Relaxed structures from a DFT study of an O vacancy near the interface of amorphous HfO2 on amorphous In3GaZn2O8

They can include metastable forms and reference structures, such as a clean host or a free molecule. Learned potentials proposed many of the starting structures, and made any amorphous part.

A reaction's end (Ga10HHf40In30O159Zn20, charge +1), relaxed in r2SCAN:
260
Lattice="11 0 0 0 11 0 0 0 26.6804" pbc="T T T"
O 4.3 5.684 0.299
In 1.731 9.236 0.334
O 5.124 10.925 0.468
O 3.495 8.222 0.707
Ga 0.807 4.084 0.768
O 10.402 5.295 0.762
In 9.606 1.79 0.986
Zn 5.082 1.809 1.084
O 0.432 7.684 1.112
O 7.002 5.213 1.343
Zn 6.89 7.306 1.392
O 8.843 7.311 1.507
O 7.412 9.656 1.477
O 0.521 2.576 1.836
In 9.62 9.34 1.834
O 0.711 10.148 1.939
O 1.893 5.022 2.024
In 4.852 9.472 2.003
In 3.673 6.437 2.111
In 1.792 0.945 2.228
In 8.871 5.239 2.303
O 3.547 2.135 2.381
Zn 7.255 0.324 2.493
O 9.248 0.352 2.486
O 6.386 2.183 2.539
Zn 5.951 4.061 2.462
Ga 0.778 6.473 2.486
O 9.107 3.171 2.737
O 5.408 7.549 2.715
O 3.14 10.382 2.968
O 2.181 7.325 3.323
Zn 3.041 3.737 3.372
O 4.598 4.967 3.454
O 10.507 5.846 3.639
O 5.78 10.612 3.601
Zn 4.327 0.883 3.784
In 1.582 9.217 3.83
O 10.283 9.021 3.904
Zn 7.756 2.43 3.979
In 10.942 3.446 3.98
O 0.694 1.304 4.2
O 7.867 5.589 4.194
In 9.977 0.084 4.55
In 5.764 6.545 4.658
In 9.235 7.338 4.72
O 8.014 0.654 4.927
O 1.845 3.814 4.882
O 7.267 8.043 4.915
O 3.533 1.397 5.41
In 6.659 9.89 5.409
O 7.03 3.076 5.665
O 9.756 3.675 5.659
Ga 8.052 4.649 5.846
O 3.88 6.869 5.75
O 1.899 9.143 5.881
In 1.564 1.47 6.178
In 2.605 5.243 6.24
O 6.295 5.461 6.357
O 4.756 9.713 6.418
O 10.769 0.136 6.517
O 9.869 8.025 6.575
Ga 3.434 8.41 6.632
Ga 4.244 0.452 6.823
In 7.632 1.437 6.941
Zn 5.469 3.572 6.851
Zn 0.314 9.235 6.976
O 7.519 10.367 7.251
O 5.567 1.56 7.422
O 8.781 5.392 7.429
O 0.974 5.596 7.432
O 3.779 4.154 7.517
In 10.521 4.049 7.677
O 2.72 0.474 7.833
Ga 9.109 7.133 7.946
O 0.836 2.379 7.953
O 9.047 2.347 8.112
Zn 6.439 6.054 8.148
In 10.342 0.632 8.548
O 2.989 8.108 8.455
O 6.342 4.073 8.791
O 7.512 7.607 8.779
O 0.529 9.786 8.878
Zn 1.362 6.683 8.978
In 7.043 9.738 9.144
O 10.374 7.06 9.295
Zn 5.383 1.303 9.401
Zn 2.127 2.089 9.372
In 2.627 10.021 9.378
In 4.347 4.463 9.54
O 7.243 1.134 9.745
O 4.87 10.373 9.652
In 7.998 3.35 9.764
O 10.015 4.288 9.812
O 5.307 6.423 9.766
O 9.092 10.047 9.763
O 4.001 2.464 9.933
O 2.667 5.637 10.178
Ga 10.53 8.814 10.265
O 10.45 1.253 10.512
In 3.68 7.446 10.536
O 1.333 7.92 10.718
O 2.32 0.517 10.757
Ga 9.769 5.945 10.797
In 6.964 7.094 11.024
O 1.65 3.014 11.209
O 7.971 5.287 11.184
O 6.602 9.133 11.199
In 8.564 0.581 11.252
O 9.14 7.685 11.354
In 10.604 3.087 11.59
Ga 5.078 10.13 11.589
Zn 0.752 0.408 11.824
O 8.492 2.707 11.775
O 3.504 9.101 11.765
In 3.545 1.957 11.961
In 2.064 4.866 12.062
O 10.861 9.695 12.062
O 4.041 4.075 12.154
O 10.891 5.288 12.17
O 5.398 0.885 12.286
O 5.34 6.775 12.527
In 1.434 8.369 12.762
Zn 8.054 4.252 12.881
In 9.163 8.825 13.098
O 8.109 10.741 13.067
O 10.784 1.515 13.155
Ga 5.027 5.122 13.243
O 2.247 6.473 13.471
O 2.581 1.012 13.596
O 6.419 4.07 13.826
O 5.218 9.87 13.775
O 10.733 7.608 13.918
Zn 5.829 8.027 13.939
O 1.194 3.9 13.966
O 7.705 7.798 14.086
Hf 6.362 0.436 14.181
O 9.261 4.693 14.34
Hf 0.11 5.692 14.334
Zn 3.372 10.379 14.298
Zn 9.737 0.688 14.629
Hf 1.127 2.039 14.663
O 2.255 8.775 14.736
O 4.359 5.287 15.018
O 5.213 1.939 15.143
O 8.046 0.492 15.393
Hf 3.127 6.935 15.367
O 0.449 10.932 15.381
Zn 8.346 6.763 15.489
O 10.331 2.388 15.735
O 4.886 7.956 15.675
Hf 5.811 3.895 15.773
O 1.548 5.807 15.95
O 2.436 2.326 16.217
O 10.051 6.038 16.218
Hf 9.235 3.965 16.271
O 7.04 5.424 16.317
O 3.15 10.711 16.28
O 5.917 10.825 16.287
O 7.509 2.808 16.519
Hf 1.396 9.719 16.577
Hf 4.309 1.212 16.856
O 7.619 7.928 17.034
Hf 5.783 8.92 17.169
Hf 7.699 0.871 17.305
O 2.485 7.801 17.321
O 4.582 3.417 17.354
O 10.801 8.34 17.378
O 0.105 4.117 17.509
Hf 0.646 6.474 17.641
O 9.433 10.707 17.57
Hf 1.999 3.335 17.846
O 8.674 4.654 18.138
Hf 7.103 6.025 18.28
Hf 9.002 8.804 18.299
O 5.906 1.296 18.396
O 5.306 7.378 18.433
O 1.323 10.719 18.421
O 4.473 9.878 18.513
O 7.208 10.007 18.546
O 3.29 1.924 18.709
O 2.147 5.137 18.762
O 9.074 1.926 18.933
Hf 10.549 0.453 19.076
O 0.77 2.209 19.105
O 6.019 4.769 19.233
Hf 10.11 3.768 19.304
Hf 5.169 3.022 19.411
Hf 3.603 8.143 19.368
O 10.69 5.868 19.483
O 8.374 7.172 19.455
O 1.493 7.734 19.784
H 7.683 2.329 19.905
O 10.037 9.515 19.928
Hf 5.834 10.662 20.029
Hf 2.433 0.777 20.159
O 6.929 2.485 20.517
O 8.688 4.428 20.647
Hf 1.522 5.805 20.636
O 3.604 6.539 20.633
O 4.502 1.068 20.724
O 2.6 9.838 20.774
O 4.975 9.025 20.901
O 0.401 0.396 20.993
O 4.357 3.694 21.145
O 0.297 3.923 21.08
Hf 9.289 6.299 21.128
Hf 0.658 9.091 21.219
O 7.295 10.634 21.357
O 2.292 1.983 21.789
O 0.076 6.987 21.848
O 8.084 7.602 22.077
Hf 7.567 3.654 22.152
Hf 4.372 5.526 22.25
Hf 0.333 2.223 22.294
O 6.401 5.287 22.367
O 2.222 5.599 22.514
Hf 3.867 9.15 22.636
Hf 8.223 9.525 22.636
Hf 4.195 2.159 22.681
O 1.946 8.551 22.809
O 10.253 9.4 22.775
O 9.198 2.599 23.01
O 8.828 5.288 23.012
O 4.17 0.055 23.119
O 6.271 2.337 23.133
O 4.771 7.371 23.248
O 4.07 4.049 23.616
O 0.635 0.689 23.789
Hf 7.252 6.633 23.829
Hf 1.362 6.862 23.841
O 0.646 3.308 23.892
O 8.688 10.947 24.144
O 7.267 8.686 24.214
Hf 9.838 4.186 24.535
Hf 7.565 1.599 24.619
O 3.284 1.876 24.613
Hf 10.521 10.21 24.735
O 10.921 5.905 24.843
O 3.772 9.178 24.834
O 6.154 0.182 24.869
O 5.762 5.788 24.981
O 2.809 6.263 25.007
O 7.977 3.542 25.106
O 0.595 8.471 25.248
Hf 4.134 0.102 25.277
Hf 1.23 1.805 25.408
O 8.424 6.269 25.421
Hf 3.85 4.233 25.604
Hf 4.474 7.344 25.618
O 10.521 3.006 26.108
Hf 7.245 9.883 26.13
Zn 6.777 4.59 26.23
O 9.254 9.137 26.172
O 10.859 0.465 26.253
O 5.314 3.097 26.337
O 2.132 3.507 26.309
Hf 10.027 7.098 26.355
O 2.4 0.266 26.456
O 7.957 0.994 26.537
O 6.085 8.222 26.501

A reaction's end (Ga10HHf40In30O159Zn20, charge +1), relaxed in r2SCAN:
260
Lattice="11 0 0 0 11 0 0 0 26.6804" pbc="T T T"
O 4.336 5.746 0.325
In 1.72 9.253 0.279
O 5.088 10.991 0.506
Ga 0.828 4.078 0.741
O 3.474 8.261 0.723
O 10.496 5.382 0.894
In 9.626 1.821 0.958
Zn 5.073 1.855 1.089
O 0.393 7.781 1.126
O 7.01 5.273 1.4
Zn 6.893 7.359 1.407
O 7.418 9.666 1.476
O 8.841 7.333 1.565
In 9.611 9.376 1.798
O 0.57 2.605 1.901
O 0.699 10.206 1.914
In 1.865 0.952 2.035
O 1.931 5.044 1.982
In 4.863 9.498 1.966
In 3.654 6.497 2.113
Zn 7.224 0.398 2.339
In 8.878 5.257 2.338
O 3.569 2.15 2.42
Zn 5.922 4.102 2.436
Ga 0.729 6.452 2.406
O 9.235 0.395 2.479
O 6.429 2.255 2.512
O 5.39 7.595 2.748
O 9.139 3.192 2.761
O 3.129 10.399 2.94
Zn 3.029 3.791 3.299
O 2.113 7.332 3.293
O 4.602 5.009 3.455
O 5.778 10.689 3.557
O 10.501 5.913 3.66
In 1.537 9.238 3.72
Zn 4.247 0.852 3.835
O 10.258 9.077 3.891
Zn 7.748 2.443 3.976
In 10.986 3.393 3.983
O 0.693 1.274 4.245
O 7.882 5.615 4.233
In 9.945 0.12 4.518
In 5.767 6.571 4.659
In 9.234 7.367 4.681
O 1.853 3.931 4.793
O 8.002 0.685 4.941
O 7.277 8.089 4.875
In 6.636 9.933 5.343
O 3.492 1.351 5.481
O 9.782 3.655 5.641
O 7.043 3.095 5.681
O 3.837 6.908 5.674
O 1.849 9.279 5.771
Ga 8.076 4.652 5.859
In 1.535 1.197 6.225
In 2.604 5.263 6.215
O 4.739 9.711 6.345
O 6.309 5.508 6.364
O 10.668 0.055 6.514
Ga 3.36 8.46 6.538
O 9.89 7.95 6.556
Ga 4.246 0.418 6.896
Zn 5.487 3.59 6.87
In 7.621 1.431 6.961
Zn 0.314 9.181 6.976
O 7.465 10.358 7.217
O 5.557 1.572 7.417
O 8.815 5.329 7.444
O 3.81 4.228 7.501
O 1.006 5.544 7.462
In 10.568 3.991 7.667
O 2.72 0.32 7.894
O 0.846 2.276 7.923
Ga 9.14 7.067 7.944
O 9.069 2.331 8.087
Zn 6.367 6.07 8.17
O 2.861 8.092 8.285
In 10.312 0.588 8.56
O 6.329 4.086 8.799
O 7.532 7.567 8.757
O 0.493 9.768 8.858
Zn 1.463 6.727 8.964
In 7.022 9.69 9.108
O 10.416 7.033 9.285
Zn 5.402 1.312 9.423
Zn 2.128 1.954 9.355
In 4.31 4.465 9.55
In 2.628 9.819 9.508
O 4.953 10.377 9.611
O 7.271 1.193 9.71
O 9.052 10.037 9.738
In 8.008 3.359 9.75
O 10.036 4.253 9.797
O 5.274 6.436 9.813
O 3.981 2.45 9.896
O 2.648 5.647 10.234
Ga 10.512 8.806 10.253
O 10.43 1.215 10.516
O 2.312 0.462 10.743
O 1.358 8.022 10.703
Ga 9.798 5.918 10.777
In 7.002 7.072 11.006
In 3.749 7.231 11.037
O 1.647 2.969 11.196
O 7.998 5.27 11.166
O 6.64 9.103 11.188
In 8.53 0.572 11.253
O 9.164 7.669 11.329
In 10.599 3.049 11.586
O 3.536 9.159 11.645
Ga 5.139 10.138 11.576
Zn 0.757 0.4 11.843
O 8.488 2.701 11.766
In 3.551 1.928 11.94
O 4.049 4.074 12.11
In 2.033 4.798 12.111
O 10.813 9.7 12.065
O 5.425 0.897 12.248
O 10.875 5.261 12.174
O 5.353 6.769 12.532
In 1.362 8.37 12.782
Zn 8.044 4.228 12.891
In 9.131 8.808 13.093
O 8.09 10.722 13.062
O 10.799 1.519 13.154
Ga 4.988 5.105 13.265
O 2.513 6.577 13.258
O 2.592 1.009 13.584
O 5.209 9.865 13.702
O 6.404 4.098 13.813
O 10.714 7.547 13.884
O 1.206 3.928 13.968
O 7.709 7.706 14.045
Zn 5.853 8.048 13.971
Hf 6.357 0.432 14.225
Zn 3.378 10.383 14.331
O 9.213 4.633 14.385
Hf 0.003 5.631 14.364
Zn 9.744 0.711 14.652
Hf 1.15 2.038 14.691
O 2.234 8.785 14.7
O 4.324 5.294 15.013
O 5.199 1.94 15.112
Hf 3.136 6.98 15.345
O 8.059 0.452 15.417
O 0.46 10.944 15.368
Zn 8.292 6.735 15.539
O 10.377 2.411 15.693
O 4.894 7.976 15.673
Hf 5.81 3.894 15.781
O 1.496 5.904 15.856
O 2.438 2.374 16.233
O 10.009 5.989 16.243
O 5.85 10.78 16.206
O 3.107 10.729 16.294
O 7.49 2.81 16.43
Hf 9.239 3.915 16.37
O 6.982 5.441 16.364
Hf 1.361 9.737 16.622
Hf 4.33 1.209 16.861
O 7.634 7.944 17.039
Hf 5.803 8.939 17.195
Hf 7.775 0.916 17.343
O 2.502 7.824 17.302
O 4.635 3.406 17.359
O 10.807 8.305 17.376
O 0.128 4.105 17.564
O 9.49 10.672 17.615
Hf 0.654 6.442 17.653
Hf 2.018 3.32 17.909
O 8.644 4.646 18.194
O 5.928 1.276 18.345
Hf 7.083 6.025 18.329
Hf 9.031 8.805 18.318
O 5.306 7.391 18.433
O 9.187 2.003 18.457
O 4.488 9.902 18.527
O 7.229 10.03 18.528
O 1.278 10.709 18.45
O 3.326 1.879 18.691
O 2.174 5.172 18.733
Hf 10.516 0.512 19.167
O 0.836 2.176 19.165
O 5.994 4.818 19.33
Hf 10.079 3.703 19.385
Hf 3.596 8.153 19.359
Hf 5.243 3.009 19.457
O 10.683 5.857 19.495
O 8.361 7.177 19.48
O 1.473 7.724 19.749
O 10.009 9.509 19.975
Hf 5.891 10.705 20.041
Hf 2.484 0.7 20.122
O 6.836 2.467 20.53
Hf 1.52 5.791 20.642
O 4.505 1.047 20.738
H 9.903 2 20.713
O 8.738 4.447 20.718
O 3.606 6.584 20.656
O 2.679 9.74 20.736
O 5.061 9.053 20.918
O 0.56 0.241 21.009
O 4.283 3.697 21.146
O 0.429 3.984 21.072
Hf 9.29 6.317 21.138
Hf 0.682 9.076 21.203
O 7.35 10.669 21.37
O 2.288 1.941 21.752
O 0.083 6.985 21.868
Hf 7.47 3.533 22.02
Hf 0.331 2.173 22.123
O 8.048 7.606 22.086
Hf 4.377 5.509 22.226
O 6.394 5.244 22.368
O 2.238 5.629 22.536
Hf 3.892 9.142 22.603
Hf 4.168 2.159 22.67
Hf 8.21 9.52 22.653
O 1.951 8.561 22.817
O 10.229 9.397 22.788
O 4.191 0.041 23.12
O 8.833 5.34 23.066
O 8.977 2.588 23.174
O 6.204 2.363 23.253
O 4.78 7.373 23.276
O 4.04 4.058 23.63
O 0.616 0.673 23.738
O 0.497 3.251 23.825
Hf 7.252 6.601 23.809
Hf 1.35 6.868 23.838
O 7.262 8.66 24.25
O 8.638 10.914 24.224
Hf 9.759 4.189 24.511
Hf 7.56 1.671 24.644
O 3.236 1.844 24.576
Hf 10.517 10.237 24.697
O 6.146 0.195 24.91
O 10.918 5.901 24.887
O 3.741 9.201 24.857
O 5.755 5.792 24.996
O 2.797 6.3 25.051
O 0.587 8.492 25.243
Hf 4.136 0.118 25.27
Hf 1.198 1.866 25.304
O 8.042 3.513 25.383
O 8.396 6.281 25.481
Hf 3.863 4.307 25.608
Hf 4.482 7.38 25.599
Hf 7.277 9.896 26.089
O 10.854 0.539 26.213
O 10.589 3.103 26.18
O 9.282 9.147 26.208
O 2.166 3.508 26.287
Zn 6.776 4.659 26.277
O 5.295 3.155 26.381
Hf 10.021 7.107 26.354
O 2.394 0.313 26.514
O 7.951 0.975 26.601
O 6.047 8.284 26.552

A reaction's end (Ga10HHf40In30O159Zn20, charge +1), relaxed in r2SCAN:
260
Lattice="11 0 0 0 11 0 0 0 26.6804" pbc="T T T"
O 4.345 5.67 0.275
In 1.724 9.227 0.294
O 10.252 5.129 0.503
O 5.128 10.932 0.498
O 3.472 8.2 0.701
Ga 0.774 4.096 0.818
In 9.552 1.777 1.017
Zn 5.049 1.817 1.123
O 0.495 7.539 1.062
O 6.966 5.251 1.397
Zn 6.906 7.342 1.427
O 8.879 7.303 1.508
O 7.437 9.633 1.487
O 0.5 2.567 1.85
In 9.602 9.352 1.854
O 0.701 10.073 1.927
O 1.872 5.026 2.034
In 4.823 9.454 1.99
In 3.695 6.421 2.08
In 1.782 0.914 2.167
In 8.875 5.224 2.251
O 3.521 2.122 2.408
Zn 7.228 0.31 2.478
O 9.236 0.351 2.519
O 6.386 2.183 2.547
Zn 5.971 4.061 2.533
Ga 0.836 6.501 2.56
O 9.091 3.167 2.737
O 5.397 7.551 2.733
O 3.123 10.379 2.959
Zn 3.041 3.715 3.4
O 2.241 7.337 3.356
O 4.578 4.965 3.469
O 10.505 5.812 3.584
O 5.765 10.596 3.594
Zn 4.301 0.853 3.794
In 1.587 9.225 3.848
O 10.285 8.998 3.908
Zn 7.759 2.404 3.986
In 10.941 3.409 3.975
O 0.701 1.265 4.191
O 7.883 5.578 4.179
In 9.975 0.061 4.571
In 5.755 6.546 4.664
In 9.225 7.315 4.709
O 8.011 0.639 4.938
O 1.835 3.803 4.894
O 7.264 8.036 4.913
O 3.542 1.392 5.425
In 6.656 9.885 5.404
O 7.04 3.064 5.667
O 9.764 3.663 5.653
Ga 8.061 4.639 5.833
O 3.89 6.857 5.778
O 1.908 9.135 5.895
In 1.57 1.451 6.174
In 2.616 5.226 6.25
O 6.306 5.449 6.346
O 4.76 9.707 6.419
O 10.778 0.118 6.525
O 9.88 8.007 6.56
Ga 3.443 8.403 6.645
Ga 4.252 0.445 6.839
Zn 5.481 3.557 6.85
In 7.641 1.423 6.95
Zn 0.321 9.215 6.985
O 7.527 10.351 7.247
O 5.58 1.548 7.427
O 8.79 5.38 7.419
O 0.984 5.591 7.432
O 3.792 4.136 7.519
In 10.534 4.039 7.668
O 2.726 0.459 7.844
O 0.85 2.37 7.945
Ga 9.121 7.121 7.935
O 9.066 2.336 8.106
Zn 6.457 6.04 8.137
O 3.007 8.1 8.466
In 10.359 0.621 8.551
O 6.362 4.059 8.784
O 7.527 7.598 8.771
O 0.546 9.775 8.881
Zn 1.38 6.682 8.977
In 7.059 9.73 9.142
O 10.385 7.051 9.283
Zn 5.409 1.293 9.41
Zn 2.149 2.076 9.358
In 2.646 10.005 9.396
In 4.37 4.45 9.54
O 7.27 1.127 9.741
O 4.897 10.365 9.651
In 8.019 3.34 9.759
O 10.034 4.276 9.802
O 5.33 6.41 9.752
O 9.107 10.038 9.762
O 4.021 2.451 9.923
O 2.689 5.634 10.163
Ga 10.545 8.802 10.263
O 10.466 1.242 10.51
In 3.712 7.429 10.543
O 1.334 7.904 10.716
O 2.337 0.515 10.755
Ga 9.787 5.934 10.782
In 6.989 7.089 11.004
O 1.671 3.009 11.191
O 7.991 5.279 11.169
O 6.629 9.129 11.199
In 8.582 0.569 11.256
O 9.158 7.674 11.348
In 10.628 3.076 11.581
Ga 5.102 10.127 11.595
O 3.51 9.107 11.73
Zn 0.771 0.397 11.817
O 8.516 2.697 11.77
In 3.569 1.952 11.951
In 2.085 4.862 12.041
O 4.068 4.078 12.12
O 10.874 9.69 12.059
O 10.908 5.28 12.154
O 5.431 0.892 12.271
O 5.343 6.79 12.491
In 1.452 8.371 12.755
Zn 8.084 4.246 12.87
O 10.811 1.499 13.148
In 9.182 8.812 13.095
O 8.146 10.737 13.084
Ga 5.047 5.132 13.209
O 2.275 6.48 13.44
O 2.614 1.003 13.588
O 5.237 9.872 13.732
O 6.446 4.111 13.803
O 1.228 3.894 13.93
O 10.753 7.597 13.907
Zn 5.846 8.03 13.911
O 7.72 7.796 14.088
Hf 6.39 0.446 14.179
O 9.293 4.663 14.333
Hf 0.132 5.678 14.307
Zn 3.405 10.376 14.304
Zn 9.763 0.672 14.631
Hf 1.159 2.041 14.641
O 2.277 8.781 14.732
O 4.377 5.307 14.979
O 5.256 1.965 15.11
Hf 3.15 6.937 15.338
O 8.064 0.555 15.403
O 0.469 10.918 15.399
Zn 8.371 6.756 15.486
O 10.388 2.384 15.706
O 4.914 7.965 15.655
Hf 5.839 3.934 15.757
O 1.576 5.797 15.907
O 2.474 2.36 16.182
O 10.08 6.023 16.19
O 5.918 10.808 16.23
Hf 9.278 3.935 16.265
O 7.052 5.462 16.322
O 3.165 10.741 16.279
O 7.518 2.854 16.491
Hf 1.441 9.73 16.594
Hf 4.34 1.259 16.815
O 7.712 7.948 17.039
Hf 5.868 8.934 17.111
Hf 7.735 0.94 17.326
O 4.626 3.456 17.324
O 2.519 7.773 17.307
O 10.837 8.326 17.418
O 0.158 4.113 17.498
O 9.43 10.679 17.54
Hf 0.645 6.434 17.596
Hf 2.078 3.364 17.819
O 8.739 4.692 18.118
Hf 7.17 6.022 18.291
Hf 9.041 8.806 18.342
O 5.881 1.261 18.36
O 5.401 7.309 18.351
O 1.35 10.777 18.427
O 4.514 9.769 18.451
O 9.181 2.007 18.577
O 7.225 10.017 18.57
O 3.345 1.948 18.659
O 2.186 5.182 18.7
Hf 10.551 0.51 18.961
O 0.848 2.239 19.155
Hf 3.709 7.96 19.241
Hf 10.123 3.762 19.281
O 6.085 4.798 19.277
Hf 5.272 3.036 19.466
O 10.734 5.89 19.465
O 8.421 7.183 19.51
O 1.625 7.741 19.85
O 10.164 9.629 19.906
Hf 5.744 10.66 19.965
Hf 2.417 0.946 20.162
O 3.693 6.402 20.546
O 6.82 2.447 20.565
O 8.733 4.37 20.649
Hf 1.576 5.774 20.607
O 4.407 1.04 20.722
O 4.651 9.063 20.831
O 10.546 0.957 21.045
O 4.279 3.675 21.138
O 0.321 4.036 21.074
O 2.189 10.182 21.058
Hf 9.317 6.216 21.175
Hf 0.635 8.93 21.227
O 7.071 10.442 21.41
H 10.158 0.246 21.586
O 2.149 2.018 21.831
O 0.097 6.945 21.855
Hf 7.503 3.519 22.057
O 8.151 7.56 22.129
Hf 4.403 5.532 22.243
O 6.423 5.25 22.34
Hf 0.228 2.496 22.429
O 2.26 5.607 22.491
Hf 4.142 2.187 22.699
Hf 3.753 9.223 22.665
Hf 8.118 9.484 22.703
O 10.191 9.528 22.666
O 1.899 8.515 22.86
O 9.048 2.557 23.149
O 8.864 5.227 23.062
O 4.132 0.113 23.162
O 6.2 2.35 23.239
O 4.63 7.413 23.217
O 4.048 4.068 23.621
O 0.524 0.806 23.789
Hf 7.322 6.534 23.826
Hf 1.39 6.81 23.847
O 0.538 3.518 24.026
O 8.615 10.892 24.193
O 7.207 8.593 24.257
O 3.217 1.923 24.63
Hf 7.563 1.653 24.651
Hf 10.493 10.234 24.714
Hf 9.704 4.33 24.849
O 10.881 6.041 24.829
O 6.139 0.186 24.887
O 5.762 5.832 24.935
O 3.744 9.232 24.873
O 2.801 6.232 25.061
O 0.593 8.525 25.238
Hf 4.133 0.162 25.307
O 7.891 3.539 25.343
Hf 1.171 1.799 25.445
O 8.451 6.185 25.452
Hf 3.753 4.226 25.598
Hf 4.485 7.366 25.583
O 10.437 2.824 26.095
O 9.231 9.117 26.144
Hf 7.226 9.892 26.128
O 10.895 0.356 26.28
O 2.055 3.513 26.339
Zn 6.595 4.61 26.311
O 5.204 3.086 26.362
Hf 10.04 7.17 26.351
O 2.41 0.327 26.534
O 7.939 0.939 26.57
O 6.039 8.242 26.561
